Relaxed structures from a DFT study of these cases:
- the (210) surface of Mo3Si (Pm-3n)
- the (100) surface of Mo3Si (Pm-3n)
- the (211) surface of Mo3Si (Pm-3n)
- the (110) surface of Mo3Si (Pm-3n)
- the (111) surface of Mo3Si (Pm-3n)

They can include metastable forms and reference structures, such as a clean host or a free molecule. Learned potentials proposed many of the starting structures, and made any amorphous part.

A slab (17 Mo and 6 Si atoms), relaxed in rev-vdW-DF2 with the first 7 atoms held:
23
Lattice="4.8911 0 0 0 4.8911 0 0 0 26" pbc="T T F"
Si 0 0 10.891
Mo 1.223 2.446 10.891
Mo 3.668 2.446 10.891
Mo 2.446 0 12.114
Mo 0 1.223 13.337
Si 2.446 2.446 13.337
Mo 0 3.668 13.337
Si 4.889 0.001 6.057
Mo 1.201 2.446 6.2
Mo 3.685 2.446 6.2
Mo 2.443 0.001 7.023
Mo 4.89 1.215 8.49
Si 2.444 2.446 8.485
Mo 4.89 3.677 8.49
Mo 2.445 0 9.592
Mo 2.445 0 14.636
Mo 1.23 2.445 15.738
Mo 3.66 2.445 15.738
Si 0 4.891 15.743
Mo 2.446 4.89 17.204
Mo 0 1.241 18.028
Mo 0 3.648 18.028
Si 2.446 2.444 18.171

A slab (16 Mo and 5 Si atoms), relaxed in rev-vdW-DF2 with the first 5 atoms held:
21
Lattice="4.8911 0 0 0 4.8911 0 0 0 26" pbc="T T F"
Mo 2.446 0 10.891
Si 0 0 12.114
Mo 1.223 2.446 12.114
Mo 3.668 2.446 12.114
Mo 2.446 0 13.337
Mo 2.444 0 6.135
Si 4.89 0 7.064
Mo 1.213 2.446 7.275
Mo 3.674 2.446 7.275
Mo 2.444 0 8.428
Mo 4.89 1.214 9.645
Mo 4.89 3.677 9.645
Si 2.445 2.446 9.662
Mo 0 1.214 14.582
Si 2.446 2.445 14.566
Mo 0.001 3.677 14.583
Mo 2.446 4.89 15.8
Mo 1.216 2.444 16.955
Mo 3.676 2.444 16.952
Si 4.89 4.89 17.164
Mo 2.443 4.888 18.093

A slab (26 Mo and 8 Si atoms), relaxed in rev-vdW-DF2 with the first 6 atoms held:
34
Lattice="4.8911 0 0 0 6.9171 0 0 0 27" pbc="T T F"
Mo 0 0.865 12.052
Mo 2.446 2.594 12.052
Mo 1.223 5.188 12.917
Mo 3.668 5.188 12.917
Mo 2.446 0.865 13.782
Mo 0 2.594 13.782
Mo 1.223 5.188 6.218
Mo 3.668 5.188 6.217
Mo 2.445 0.93 6.945
Mo 0 2.529 6.945
Si 0 0.056 7.645
Si 2.446 3.403 7.645
Mo 0 4.275 8.608
Mo 2.445 6.101 8.608
Mo 1.223 1.729 9.487
Mo 3.668 1.729 9.487
Mo 2.446 4.314 10.31
Mo 0 6.061 10.31
Si 0 3.468 11.197
Si 2.446 6.908 11.196
Si 2.446 3.468 14.638
Si 0 6.908 14.638
Mo 0 4.314 15.524
Mo 2.446 6.062 15.524
Mo 1.223 1.729 16.348
Mo 3.668 1.729 16.348
Mo 2.446 4.275 17.226
Mo 0 6.101 17.226
Si 2.446 0.056 18.189
Si 0 3.403 18.189
Mo 0 0.93 18.888
Mo 2.446 2.529 18.889
Mo 1.224 5.188 19.616
Mo 3.668 5.188 19.617

A slab (22 Mo and 8 Si atoms), relaxed in rev-vdW-DF2 with the first 6 atoms held:
30
Lattice="4.8911 0 0 0 6.9171 0 0 0 26" pbc="T T F"
Mo 0 0.865 11.188
Mo 2.446 2.594 11.188
Mo 1.223 5.188 12.052
Mo 3.668 5.188 12.052
Mo 2.446 0.865 12.917
Mo 0 2.594 12.917
Mo 2.445 1.092 6.18
Mo 0 2.366 6.179
Si 2.446 3.525 6.857
Si 0 6.85 6.857
Mo 0 4.255 7.679
Mo 2.445 6.121 7.679
Mo 1.223 1.729 8.643
Mo 3.668 1.729 8.643
Mo 2.446 4.33 9.45
Mo 0 6.045 9.45
Si 0 3.478 10.31
Si 2.446 6.897 10.311
Si 2.446 3.478 13.794
Si 0 6.897 13.794
Mo 0 4.331 14.655
Mo 2.446 6.045 14.655
Mo 1.223 1.729 15.462
Mo 3.669 1.729 15.463
Mo 2.446 4.255 16.426
Mo 0 6.121 16.426
Si 0 3.525 17.248
Si 2.446 6.851 17.248
Mo 0 1.092 17.926
Mo 2.446 2.367 17.926

A slab (24 Mo and 10 Si atoms), relaxed in rev-vdW-DF2 with the first 6 atoms held:
34
Lattice="4.8911 0 0 0 6.9171 0 0 0 27" pbc="T T F"
Mo 2.446 4.323 12.052
Mo 0 6.052 12.052
Si 2.446 0 12.917
Si 0 3.458 12.917
Mo 0 0.865 13.782
Mo 2.446 2.594 13.782
Si 2.451 0.077 6.225
Si 0.006 3.381 6.225
Mo 0.006 0.785 6.801
Mo 2.451 2.674 6.801
Mo 1.228 5.188 7.757
Mo 3.674 5.188 7.757
Mo 2.45 0.957 8.606
Mo 0.004 2.501 8.606
Si 0.003 0 9.457
Si 2.449 3.459 9.457
Mo 0.002 4.323 10.328
Mo 2.448 6.052 10.328
Mo 1.224 1.729 11.203
Mo 3.67 1.729 11.203
Mo 1.223 5.188 14.632
Mo 3.669 5.188 14.631
Mo 2.446 0.865 15.506
Mo 0.001 2.594 15.506
Si 0.001 0 16.377
Si 2.446 3.459 16.377
Mo 0.001 4.416 17.228
Mo 2.447 5.96 17.228
Mo 1.224 1.73 18.076
Mo 3.67 1.729 18.077
Mo 2.448 4.243 19.032
Mo 0.002 6.133 19.032
Si 0.002 3.536 19.609
Si 2.447 6.84 19.609

A slab (24 Mo and 6 Si atoms), relaxed in rev-vdW-DF2 with the first 6 atoms held:
30
Lattice="4.8911 0 0 0 6.9171 0 0 0 26" pbc="T T F"
Mo 2.446 4.323 11.188
Mo 0 6.052 11.188
Si 2.446 0 12.052
Si 0 3.458 12.052
Mo 0 0.865 12.917
Mo 2.446 2.594 12.917
Mo 4.887 0.635 6.148
Mo 2.446 2.822 6.147
Mo 1.223 5.187 7.034
Mo 3.668 5.188 7.034
Mo 2.444 0.916 7.596
Mo 4.89 2.542 7.596
Si 0 0.013 8.648
Si 2.445 3.445 8.648
Mo 0 4.268 9.455
Mo 2.445 6.108 9.455
Mo 1.222 1.729 10.317
Mo 3.668 1.729 10.317
Mo 1.222 5.188 13.788
Mo 3.668 5.188 13.788
Mo 2.446 0.809 14.65
Mo 0 2.649 14.65
Si 2.445 3.472 15.458
Si 0 6.904 15.458
Mo 0 4.375 16.51
Mo 2.446 6.001 16.51
Mo 1.222 1.73 17.071
Mo 3.668 1.73 17.072
Mo 2.441 4.095 17.959
Mo 0.005 6.281 17.959

A slab (27 Mo and 10 Si atoms), relaxed in rev-vdW-DF2 with the first 5 atoms held:
37
Lattice="6.9171 0 0 -3.4585 5.9904 0 0 0 26" pbc="T T F"
Si 0 3.994 11.648
Mo 2.594 0.499 12.354
Mo 5.188 1.997 12.354
Mo 2.594 3.494 12.354
Si 0 0 13.06
Si 3.459 1.998 6.154
Mo -0.745 1.542 6.801
Mo 2.494 4.572 6.801
Mo -1.747 5.866 6.8
Si 0 3.994 7.462
Mo 4.414 0.547 8.085
Mo 1.726 1.894 8.085
Mo 4.237 3.55 8.084
Si 0 0 8.854
Mo -0.866 2.519 9.535
Mo 1.71 3.981 9.535
Mo -0.844 5.482 9.536
Si 3.459 1.997 10.2
Mo 0.866 1.505 10.937
Mo -2.588 4.488 10.937
Mo 1.722 5.988 10.937
Mo 0.866 2.489 13.771
Mo -1.736 3.996 13.771
Mo 0.87 5.496 13.771
Si 3.459 1.997 14.507
Mo 1.71 0.013 15.172
Mo 6.051 1.475 15.172
Mo 2.615 4.503 15.172
Si 0 3.994 15.853
Mo 4.237 0.444 16.623
Mo 1.725 2.099 16.623
Mo 4.414 3.447 16.623
Si 0 0.001 17.245
Mo -0.746 2.451 17.907
Mo 1.71 4.119 17.907
Mo -0.964 5.412 17.907
Si 3.459 1.997 18.554

A slab (30 Mo and 9 Si atoms), relaxed in rev-vdW-DF2 with the first 7 atoms held:
39
Lattice="6.9171 0 0 -3.4585 5.9904 0 0 0 26" pbc="T T F"
Mo 5.188 0 11.648
Mo 0.865 1.498 11.648
Mo -2.594 4.493 11.648
Si 0 3.994 12.354
Mo 2.594 0.499 13.06
Mo 5.188 1.997 13.06
Mo 2.594 3.494 13.06
Mo 1.011 2.686 6.149
Mo -1.639 3.772 6.149
Mo 0.628 5.526 6.149
Si 3.458 1.998 6.745
Mo -0.746 1.533 7.361
Mo 2.503 4.578 7.36
Mo -1.758 5.87 7.36
Si 0 3.994 8.216
Mo 4.346 0.546 8.831
Mo 1.758 1.955 8.831
Mo 4.272 3.491 8.831
Si 0 0 9.497
Mo -0.883 2.495 10.234
Mo 1.739 3.979 10.234
Mo -0.856 5.507 10.234
Si 3.458 1.997 10.959
Si 0 0 13.749
Mo 0.856 2.48 14.474
Mo -1.739 4.009 14.474
Mo 0.883 5.492 14.474
Si 3.459 1.996 15.211
Mo 1.701 0.042 15.877
Mo 6.03 1.451 15.877
Mo 2.645 4.496 15.877
Si 0 3.993 16.491
Mo 4.205 0.463 17.347
Mo 1.759 2.117 17.347
Mo 4.414 3.409 17.347
Si -3.458 5.99 17.962
Mo -0.627 2.462 18.558
Mo 1.64 4.215 18.558
Mo -1.011 5.302 18.558

A slab (36 Mo and 13 Si atoms), relaxed in rev-vdW-DF2 with the first 13 atoms held:
49
Lattice="4.8911 0 0 0 10.9368 0 0 0 27" pbc="T T F"
Si 0 2.187 11.468
Mo 0 4.922 11.468
Mo 1.223 7.656 11.468
Mo 3.668 7.656 11.468
Mo 0 10.39 11.468
Mo 2.446 1.094 12.015
Si 2.446 5.468 12.562
Mo 2.446 9.843 13.109
Mo 0 0.547 13.656
Mo 1.223 3.281 13.656
Mo 3.668 3.281 13.656
Mo 0 6.015 13.656
Si 0 8.749 13.656
Si 2.446 7.628 6.222
Mo 2.446 1.294 6.735
Si 0 0.005 7.047
Mo 0 8.148 7.018
Mo 4.89 2.641 7.111
Mo 1.236 5.524 7.24
Mo 3.656 5.523 7.239
Mo 2.446 9.95 7.59
Si 2.445 3.316 8.163
Mo 2.446 7.722 8.799
Mo 0 3.774 9.248
Mo 0 9.27 9.182
Mo 1.218 1.088 9.305
Mo 3.674 1.088 9.305
Si 0 6.57 9.311
Mo 2.446 5.499 9.844
Si 2.446 9.857 10.353
Mo 2.445 3.29 10.913
Mo 2.445 7.647 14.211
Si 2.446 1.08 14.771
Mo 2.446 5.438 15.281
Si 0 4.367 15.813
Mo 1.218 9.849 15.82
Mo 3.674 9.849 15.819
Mo 0 1.666 15.942
Mo 0 7.162 15.877
Mo 2.446 3.215 16.325
Si 2.444 7.621 16.962
Mo 2.446 0.987 17.535
Mo 1.236 5.413 17.884
Mo 3.656 5.414 17.885
Mo 4.889 8.296 18.014
Mo 0.001 2.79 18.106
Si 0 10.932 18.077
Mo 2.447 9.643 18.389
Si 2.447 3.308 18.903

A slab (36 Mo and 11 Si atoms), relaxed in rev-vdW-DF2 with the first 13 atoms held:
47
Lattice="4.8911 0 0 0 10.9368 0 0 0 26" pbc="T T F"
Si 0 2.187 10.922
Mo 0 4.922 10.922
Mo 1.223 7.656 10.922
Mo 3.668 7.656 10.922
Mo 0 10.39 10.922
Mo 2.446 1.094 11.468
Si 2.446 5.468 12.015
Mo 2.446 9.843 12.562
Mo 0 0.547 13.109
Mo 1.223 3.281 13.109
Mo 3.668 3.281 13.109
Mo 0 6.015 13.109
Si 0 8.749 13.109
Mo 2.445 1.262 6.207
Si 0 10.917 6.461
Mo 4.89 2.626 6.573
Mo 0 8.156 6.624
Mo 1.224 5.452 6.719
Mo 3.667 5.451 6.718
Mo 2.445 9.982 7.106
Si 2.445 3.31 7.637
Mo 2.446 7.677 8.053
Mo 0 3.763 8.718
Mo 0 9.285 8.687
Mo 1.216 1.077 8.762
Mo 3.675 1.077 8.762
Si 0 6.557 8.772
Mo 2.446 5.522 9.298
Si 2.446 9.811 9.8
Mo 2.446 3.302 10.377
Mo 2.445 7.635 13.654
Si 2.445 1.126 14.23
Mo 2.445 5.414 14.733
Mo 0 1.652 15.344
Si 0 4.38 15.258
Mo 0 7.173 15.313
Mo 1.216 9.86 15.269
Mo 3.675 9.859 15.269
Mo 2.445 3.26 15.977
Si 2.446 7.627 16.393
Mo 2.446 0.955 16.924
Mo 1.224 5.487 17.313
Mo 3.666 5.484 17.311
Mo 0 2.78 17.407
Mo 0.001 8.311 17.458
Si 0 0.019 17.57
Mo 2.446 9.675 17.824

A slab (40 Mo and 13 Si atoms), relaxed in rev-vdW-DF2 with the first 9 atoms held:
53
Lattice="4.8911 0 0 0 10.9368 0 0 0 27" pbc="T T F"
Si 2.446 9.843 11.468
Mo 2.446 3.281 12.015
Si 0 2.187 12.562
Mo 0 4.922 12.562
Mo 1.223 7.656 12.562
Mo 3.668 7.656 12.562
Mo 0 10.39 12.562
Mo 2.446 1.094 13.109
Si 2.446 5.468 13.656
Si 0.001 4.292 6.03
Mo 0.001 1.54 6.061
Mo 0.001 7.004 6.149
Mo 1.241 9.832 6.199
Mo 3.652 9.832 6.199
Mo 2.446 3.497 6.613
Si 2.446 7.573 7.031
Mo 2.446 1.18 7.462
Mo 0.001 2.706 8.147
Mo 1.227 5.429 8.198
Mo 3.665 5.429 8.198
Mo 0.001 8.143 8.201
Si 0.001 10.933 8.223
Mo 2.446 9.882 8.741
Si 2.446 3.237 9.271
Mo 2.446 7.677 9.816
Mo 1.223 1.095 10.368
Mo 3.669 1.095 10.368
Mo 0 3.813 10.375
Si 0 6.55 10.368
Mo 0 9.301 10.394
Mo 2.446 5.467 10.916
Mo 2.445 9.845 14.208
Mo 4.89 0.561 14.75
Mo 4.89 6.011 14.731
Mo 1.221 3.279 14.756
Mo 3.668 3.279 14.756
Si 4.89 8.762 14.756
Mo 2.445 7.634 15.308
Si 2.444 1.138 15.854
Mo 2.444 5.43 16.383
Si 4.89 4.379 16.902
Mo 4.89 7.168 16.923
Mo 1.225 9.882 16.927
Mo 3.663 9.882 16.927
Mo 4.889 1.669 16.977
Mo 2.444 3.195 17.662
Si 2.444 7.739 18.094
Mo 2.443 0.877 18.511
Mo 1.238 5.48 18.925
Mo 3.649 5.479 18.925
Mo 4.89 8.308 18.975
Si 4.889 0.083 19.094
Mo 4.889 2.835 19.063

A slab (32 Mo and 11 Si atoms), relaxed in rev-vdW-DF2 with the first 9 atoms held:
43
Lattice="4.8911 0 0 0 10.9368 0 0 0 26" pbc="T T F"
Si 2.446 9.843 10.922
Mo 2.446 3.281 11.468
Si 0 2.187 12.015
Mo 0 4.922 12.015
Mo 1.223 7.656 12.015
Mo 3.668 7.656 12.015
Mo 0 10.39 12.015
Mo 2.446 1.094 12.562
Si 2.446 5.468 13.109
Mo 2.445 3.428 6.288
Si 2.446 7.608 6.784
Mo 2.445 1.302 7.208
Mo 0 2.778 7.489
Si 0 0.063 7.593
Mo 0 8.083 7.575
Mo 1.222 5.48 7.779
Mo 3.669 5.48 7.778
Mo 2.446 9.885 8.144
Si 2.445 3.294 8.833
Mo 2.446 7.727 9.354
Mo 0 9.283 9.735
Mo 1.216 1.079 9.833
Mo 3.676 1.079 9.833
Mo 0 3.772 9.797
Si 0 6.576 9.847
Mo 2.446 5.491 10.409
Mo 2.446 9.821 13.621
Mo 0 0.603 14.234
Mo 1.216 3.296 14.198
Mo 3.675 3.296 14.197
Si 0 8.735 14.184
Mo 0 6.028 14.296
Mo 2.446 7.584 14.676
Si 2.445 1.081 15.198
Mo 2.445 5.427 15.886
Mo 1.223 9.832 16.252
Mo 3.67 9.832 16.252
Si 0 4.312 16.438
Mo 4.89 1.597 16.542
Mo 0 7.229 16.456
Mo 2.445 3.073 16.823
Si 2.446 7.703 17.246
Mo 2.443 0.947 17.743

A slab (42 Mo and 14 Si atoms), relaxed in rev-vdW-DF2 with the first 8 atoms held:
56
Lattice="6.9171 0 0 0 8.4716 0 0 0 26" pbc="T T F"
Mo 6.052 2.118 11.99
Mo 0.865 6.354 11.99
Mo 1.729 0.706 12.489
Si 3.458 2.824 12.489
Mo 5.188 4.942 12.489
Si 3.458 7.06 12.489
Mo 0.865 3.53 12.989
Mo 6.052 7.766 12.989
Mo 2.423 1.994 6.204
Mo 4.491 6.231 6.203
Mo 5.131 0.754 6.51
Si 6.822 2.861 6.53
Mo 1.781 4.99 6.511
Si 0.091 7.097 6.53
Mo 4.175 3.413 7.019
Mo 2.738 7.648 7.019
Mo 0.933 0.704 7.973
Mo 5.981 4.94 7.972
Si 3.474 1.402 8.515
Mo 1.679 3.587 8.472
Si 3.441 5.638 8.514
Mo 5.235 7.823 8.472
Mo 6.097 2.105 9.021
Mo 0.818 6.34 9.021
Mo 4.322 3.518 9.971
Mo 2.594 7.754 9.972
Si 0.021 0.007 10.479
Mo 1.737 2.131 10.491
Si 6.895 4.243 10.479
Mo 5.179 6.366 10.491
Mo 4.329 0.692 10.987
Mo 2.586 4.927 10.987
Mo 4.33 0.72 13.992
Mo 2.587 4.956 13.992
Si 0.022 1.404 14.5
Mo 5.18 3.517 14.488
Si 6.895 5.64 14.499
Mo 1.737 7.753 14.488
Mo 2.594 2.129 15.007
Mo 4.322 6.365 15.007
Mo 0.819 3.543 15.958
Mo 6.098 7.778 15.957
Si 3.475 0.009 16.464
Mo 5.236 2.06 16.506
Si 3.442 4.245 16.465
Mo 1.68 6.295 16.506
Mo 0.935 0.707 17.006
Mo 5.982 4.943 17.006
Mo 2.74 2.234 17.959
Mo 4.176 6.469 17.959
Si 0.093 2.785 18.448
Si 6.824 7.021 18.448
Mo 5.133 0.657 18.467
Mo 1.782 4.892 18.467
Mo 4.493 3.651 18.775
Mo 2.425 7.888 18.774

A slab (44 Mo and 16 Si atoms), relaxed in rev-vdW-DF2 with the first 12 atoms held:
60
Lattice="6.9171 0 0 0 8.4716 0 0 0 27" pbc="T T F"
Si 0 0 11.99
Mo 1.729 2.118 11.99
Si 0 4.236 11.99
Mo 5.188 6.354 11.99
Mo 4.323 0.706 12.489
Mo 2.594 4.942 12.489
Mo 6.052 2.118 13.488
Mo 0.865 6.354 13.488
Mo 1.729 0.706 13.987
Si 3.458 2.824 13.987
Mo 5.188 4.942 13.987
Si 3.458 7.06 13.987
Si 3.422 0.052 6.106
Mo 5.119 2.252 6.135
Si 3.496 4.287 6.107
Mo 1.798 6.49 6.135
Mo 0.767 0.556 6.642
Mo 6.149 4.791 6.642
Mo 2.498 2.066 7.502
Mo 4.42 6.301 7.502
Mo 5.169 0.766 7.974
Si 0.029 2.799 7.969
Mo 1.747 5.002 7.974
Si 6.888 7.035 7.97
Mo 4.286 3.515 8.525
Mo 2.631 7.751 8.525
Mo 0.853 0.666 9.508
Mo 6.065 4.902 9.508
Si 3.439 1.401 9.981
Mo 1.722 3.514 9.995
Si 3.478 5.637 9.981
Mo 5.195 7.749 9.995
Mo 6.037 2.105 10.492
Mo 0.88 6.341 10.492
Mo 4.321 3.523 11.498
Mo 2.596 7.759 11.498
Mo 0.862 3.536 14.48
Mo 6.055 7.772 14.48
Mo 4.339 0.719 15.485
Mo 2.578 4.955 15.485
Si 0.02 1.422 15.996
Mo 5.181 3.546 15.982
Si 6.897 5.658 15.996
Mo 1.736 7.781 15.982
Mo 2.606 2.158 16.47
Mo 4.311 6.394 16.47
Mo 0.828 3.544 17.452
Mo 6.089 7.78 17.452
Si 3.429 0.024 18.007
Mo 5.206 2.057 18.003
Si 3.488 4.26 18.007
Mo 1.711 6.293 18.004
Mo 0.961 0.758 18.476
Mo 5.956 4.994 18.476
Mo 2.691 2.268 19.336
Mo 4.226 6.504 19.335
Mo 5.253 0.571 19.843
Mo 1.665 4.806 19.843
Si 0.038 2.772 19.87
Si 6.878 7.008 19.869

A slab (40 Mo and 12 Si atoms), relaxed in rev-vdW-DF2 with the first 12 atoms held:
52
Lattice="6.9171 0 0 0 8.4716 0 0 0 26" pbc="T T F"
Si 0 0 11.491
Mo 1.729 2.118 11.491
Si 0 4.236 11.491
Mo 5.188 6.354 11.491
Mo 4.323 0.706 11.99
Mo 2.594 4.942 11.99
Mo 6.052 2.118 12.989
Mo 0.865 6.354 12.989
Mo 1.729 0.706 13.488
Si 3.458 2.824 13.488
Mo 5.188 4.942 13.488
Si 3.458 7.06 13.488
Mo 0.757 0.65 6.307
Mo 6.16 4.886 6.306
Mo 2.497 1.978 7.113
Mo 4.421 6.214 7.113
Mo 5.216 0.748 7.452
Si 6.891 2.781 7.53
Mo 1.701 4.983 7.452
Si 0.026 7.017 7.531
Mo 4.304 3.472 7.96
Mo 2.613 7.708 7.96
Mo 0.898 0.668 9.058
Mo 6.019 4.904 9.058
Mo 1.717 3.569 9.445
Mo 5.2 7.805 9.445
Si 3.459 1.399 9.482
Si 3.458 5.635 9.482
Mo 6.068 2.111 10.014
Mo 0.849 6.347 10.014
Mo 4.308 3.513 10.991
Mo 2.609 7.748 10.991
Mo 0.85 3.547 13.988
Mo 6.067 7.783 13.988
Mo 4.308 0.713 14.965
Mo 2.609 4.949 14.965
Si 0 1.425 15.497
Mo 5.176 3.491 15.534
Si 0 5.661 15.497
Mo 1.741 7.726 15.534
Mo 2.561 2.156 15.921
Mo 4.357 6.392 15.921
Mo 0.845 3.588 17.019
Mo 6.072 7.824 17.019
Si 3.485 0.043 17.449
Si 3.433 4.279 17.449
Mo 5.16 2.077 17.527
Mo 1.758 6.313 17.527
Mo 0.963 0.846 17.866
Mo 5.955 5.082 17.866
Mo 2.702 2.174 18.673
Mo 4.216 6.41 18.673
